Relaxed structures: GaTe on ZrNI

In the stack, the two sheets are strained by up to about 3% to share a cell.

The stack (Ga14I18N18Te14Zr18), relaxed in r2SCAN+rVV10:
82
Lattice="10.9707 0 0 -5.4854 9.5009 0 0 0 29.6899" pbc="T T F"
I 1.828 1.056 6.953
I 5.485 1.056 6.953
I 9.142 1.056 6.953
I 0 4.223 6.953
I 3.657 4.223 6.953
I 7.314 4.223 6.953
I -1.829 7.39 6.953
I 1.828 7.39 6.953
I 5.485 7.39 6.952
Zr 0 0 9.177
Zr 3.656 -0.001 9.176
Zr 7.315 -0.001 9.176
Zr -1.828 3.167 9.176
Zr 1.827 3.166 9.177
Zr 5.485 3.168 9.176
Zr -3.657 6.335 9.177
Zr 0 6.334 9.177
Zr 3.657 6.334 9.177
N -0.001 2.11 9.599
N 3.656 2.111 9.598
N 7.314 2.111 9.597
N -1.828 5.279 9.599
N 1.829 5.278 9.599
N 5.486 5.28 9.598
N -3.658 8.446 9.599
N 0 8.445 9.598
N 3.658 8.444 9.599
N 0 0 11.357
N -1.827 3.169 11.354
N 1.825 3.166 11.355
N 5.484 3.168 11.351
N -3.656 6.337 11.356
N 0.001 6.333 11.357
N 3.656 6.334 11.356
N -1.83 9.499 11.354
N 1.832 9.498 11.353
Zr 0 2.112 11.777
Zr 3.657 2.111 11.772
Zr 7.314 2.112 11.771
Zr -1.828 5.279 11.776
Zr 1.828 5.278 11.776
Zr 5.485 5.278 11.774
Zr -3.657 8.445 11.778
Zr 0.001 8.445 11.774
Zr 3.657 8.445 11.777
I 1.833 1.047 14.004
I 5.494 1.055 13.969
I 9.144 1.067 13.997
I -0.003 4.224 14.012
I 3.65 4.211 13.988
I 7.302 4.229 13.983
I -1.824 7.39 14.008
I 1.835 7.392 14.008
I 5.48 7.389 14.012
Te 5.004 1.075 17.798
Te 1.091 2.439 17.77
Te 8.156 3.786 17.78
Te 4.237 5.152 17.777
Te 0.307 6.501 17.769
Te -3.61 7.862 17.763
Te 3.442 9.21 17.775
Ga 0.313 0.17 18.999
Ga 7.366 1.534 19.003
Ga 3.442 2.89 19.004
Ga -0.475 4.242 19.004
Ga 6.583 5.6 19.002
Ga 2.666 6.951 19.002
Ga -1.267 8.303 19.003
Ga 0.313 0.172 21.434
Ga 7.364 1.535 21.436
Ga 3.444 2.888 21.435
Ga -0.477 4.241 21.435
Ga 6.581 5.598 21.437
Ga 2.665 6.95 21.434
Ga -1.265 8.309 21.435
Te 5.011 1.075 22.657
Te 1.093 2.432 22.661
Te 8.147 3.791 22.664
Te 4.231 5.146 22.662
Te 0.31 6.503 22.66
Te -3.611 7.861 22.663
Te 3.445 9.218 22.657
